Relaxed structures from a DFT study of these cases:
- interstitial O in Pt (Fm-3m)
- a neutral Pt vacancy in Pt (Fm-3m)
- O trapped at a vacancy in Pt (Fm-3m)
- O migration by the interstitial mechanism in Pt (Fm-3m)

They can include metastable forms, forms that only their symmetry keeps from distorting, and reference structures, such as a clean host or a free molecule. Many lattices were held, and may come from another functional. Learned potentials proposed many of the starting structures, and made any amorphous part.

A supercell (1 O and 108 Pt atoms), relaxed in r2SCAN:
109
Lattice="0 0 11.8328 11.8328 0 0 0 11.8328 0" pbc="T T T"
Pt 0.013 0.014 0.015
Pt 1.981 1.981 0.005
Pt 9.863 1.974 0.003
Pt 3.937 3.935 0.005
Pt 7.887 3.943 0.003
Pt 5.903 5.903 0.015
Pt 3.943 7.887 0.003
Pt 7.882 7.883 -0.001
Pt 1.974 9.863 0.002
Pt 9.867 9.867 0
Pt 4.111 1.804 1.805
Pt 1.806 4.111 1.807
Pt 11.767 5.983 1.939
Pt 5.984 11.766 1.94
Pt 1.981 0.004 1.982
Pt 9.863 0.002 1.975
Pt 0.004 1.981 1.982
Pt 7.892 1.969 1.97
Pt 5.913 3.935 1.982
Pt 9.857 3.948 1.97
Pt 3.937 5.913 1.981
Pt 7.886 5.916 1.974
Pt 1.97 7.892 1.97
Pt 5.915 7.887 1.975
Pt 9.848 7.902 1.968
Pt 7.902 9.848 1.969
Pt 0.002 9.863 1.975
Pt 3.947 9.858 1.97
O 2.96 2.956 2.958
Pt 3.935 0.004 3.937
Pt 7.887 0.002 3.945
Pt 5.913 1.98 3.937
Pt 9.858 1.969 3.948
Pt 0.004 3.937 3.937
Pt 7.892 3.947 3.948
Pt 1.981 5.913 3.937
Pt 9.863 5.915 3.943
Pt 0.002 7.886 3.943
Pt 3.948 7.892 3.948
Pt 7.902 7.902 3.95
Pt 1.969 9.857 3.948
Pt 5.915 9.863 3.944
Pt 5.983 5.982 3.979
Pt 9.848 9.848 3.95
Pt 11.767 11.766 3.979
Pt 1.804 1.806 4.111
Pt 4.109 4.111 4.111
Pt 5.903 0.014 5.904
Pt 3.936 1.981 5.913
Pt 7.887 1.974 5.916
Pt 1.98 3.936 5.913
Pt 9.863 3.943 5.916
Pt 0.014 5.903 5.904
Pt 7.919 5.936 5.937
Pt 1.974 7.886 5.916
Pt 5.936 7.92 5.937
Pt 9.867 7.882 5.919
Pt 11.814 9.829 5.937
Pt 3.943 9.863 5.916
Pt 7.883 9.867 5.919
Pt 9.831 11.813 5.937
Pt 11.767 1.939 5.984
Pt 5.983 3.978 5.983
Pt 3.979 5.983 5.983
Pt 1.938 11.767 5.983
Pt 3.942 0.002 7.887
Pt 7.883 -0.001 7.883
Pt 1.969 1.97 7.893
Pt 5.915 1.974 7.887
Pt 9.848 1.968 7.902
Pt 0.002 3.943 7.888
Pt 3.948 3.947 7.893
Pt 7.901 3.949 7.902
Pt 1.975 5.915 7.888
Pt 5.936 5.936 7.92
Pt 9.867 5.918 7.883
Pt 0 7.882 7.883
Pt 3.949 7.901 7.902
Pt 7.896 7.896 7.897
Pt 1.968 9.848 7.902
Pt 5.917 9.867 7.883
Pt 9.854 9.852 7.898
Pt 11.814 11.814 7.92
Pt 7.902 1.968 9.848
Pt 9.848 3.95 9.849
Pt 11.814 5.936 9.831
Pt 1.969 7.902 9.849
Pt 3.949 9.848 9.849
Pt 5.936 11.814 9.831
Pt 1.973 0.002 9.863
Pt 9.868 -0.001 9.868
Pt 0.001 1.975 9.864
Pt 3.947 1.969 9.859
Pt 1.97 3.947 9.859
Pt 5.915 3.942 9.864
Pt 3.944 5.915 9.864
Pt 7.882 5.918 9.868
Pt 5.918 7.883 9.868
Pt 9.853 7.897 9.854
Pt -0.001 9.867 9.868
Pt 7.897 9.853 9.853
Pt 5.984 1.938 11.767
Pt 11.767 3.979 11.768
Pt 9.83 5.936 11.814
Pt 1.939 5.983 11.767
Pt 11.814 7.919 11.814
Pt 5.936 9.831 11.814
Pt 3.978 11.766 11.767
Pt 7.92 11.813 11.814

A supercell (1 O and 107 Pt atoms), relaxed in r2SCAN:
108
Lattice="0 0 11.8328 11.8328 0 0 0 11.8328 0" pbc="T T T"
Pt 3.929 0.006 0.007
Pt 1.971 1.967 0.003
Pt 11.826 7.904 0.008
Pt 1.898 9.935 0.023
Pt 9.864 9.86 0.003
O 11.06 0.772 0.774
Pt 1.971 0.002 1.969
Pt 0.138 2.024 2.025
Pt 3.959 1.967 1.968
Pt 7.915 1.953 1.954
Pt 5.929 3.939 1.968
Pt 9.879 3.918 1.954
Pt 2.024 3.971 1.969
Pt 0.008 5.908 1.969
Pt 3.951 5.932 1.969
Pt 7.893 5.904 1.969
Pt 1.962 7.908 1.958
Pt 5.9 7.882 1.97
Pt 9.864 7.874 1.969
Pt 7.86 9.808 1.97
Pt 3.925 9.87 1.958
Pt 11.83 9.861 1.969
Pt 9.808 11.693 2.025
Pt 5.925 11.824 1.969
Pt 5.929 1.968 3.939
Pt 9.878 1.954 3.919
Pt 7.901 3.931 3.932
Pt 1.99 5.923 3.944
Pt 5.917 5.915 3.946
Pt 9.864 5.903 3.94
Pt 3.934 7.898 3.944
Pt 5.909 9.843 3.945
Pt 1.966 9.867 3.939
Pt 0.009 11.823 3.943
Pt 2.024 1.968 3.972
Pt 0.029 3.949 3.95
Pt 3.965 3.951 3.952
Pt 0.008 7.861 3.962
Pt 7.881 7.867 3.953
Pt 9.863 9.808 3.973
Pt 3.972 11.825 3.962
Pt 7.883 11.803 3.951
Pt 0.008 1.968 5.909
Pt 3.951 1.969 5.933
Pt 7.894 1.968 5.905
Pt 1.99 3.943 5.924
Pt 5.917 3.945 5.916
Pt 9.865 3.939 5.905
Pt 0.011 5.913 5.914
Pt 3.943 5.927 5.928
Pt 7.888 5.915 5.916
Pt 1.975 7.899 5.928
Pt 5.904 7.888 5.929
Pt 9.864 7.881 5.933
Pt 7.888 9.842 5.925
Pt 0.006 9.856 5.928
Pt 3.933 9.857 5.928
Pt 1.976 11.826 5.928
Pt 5.919 11.822 5.915
Pt 9.864 11.824 5.909
Pt 11.826 0.006 7.904
Pt 1.962 1.957 7.909
Pt 5.9 1.969 7.883
Pt 9.865 1.968 7.875
Pt 3.933 3.942 7.9
Pt 0.008 3.961 7.862
Pt 7.881 3.951 7.868
Pt 1.974 5.926 7.9
Pt 5.904 5.927 7.89
Pt 9.864 5.932 7.883
Pt 0.009 7.897 7.898
Pt 3.921 7.91 7.912
Pt 7.889 7.898 7.899
Pt 1.945 9.887 7.929
Pt 5.905 9.857 7.9
Pt 9.875 9.87 7.908
Pt 3.935 11.824 7.898
Pt 7.872 11.824 7.862
Pt 7.861 1.969 9.809
Pt 5.909 3.944 9.844
Pt 9.864 3.972 9.809
Pt 7.889 5.924 9.844
Pt 1.898 0.022 9.935
Pt 9.864 0.001 9.861
Pt 3.924 1.957 9.872
Pt 11.83 1.968 9.861
Pt 1.965 3.938 9.869
Pt 0.006 5.927 9.857
Pt 3.933 5.926 9.859
Pt 1.945 7.928 9.888
Pt 5.905 7.899 9.858
Pt 9.875 7.908 9.871
Pt 3.904 9.886 9.887
Pt 7.894 9.866 9.867
Pt 11.81 9.935 9.936
Pt 5.905 11.826 9.857
Pt 9.81 2.023 11.694
Pt 5.925 1.967 11.825
Pt 0.009 3.942 11.825
Pt 7.883 3.95 11.804
Pt 3.971 3.96 11.826
Pt 1.976 5.927 11.828
Pt 5.919 5.913 11.822
Pt 9.864 5.908 11.825
Pt 3.935 7.897 11.824
Pt 7.871 7.861 11.825
Pt 5.905 9.856 11.827
Pt 7.891 11.823 11.824
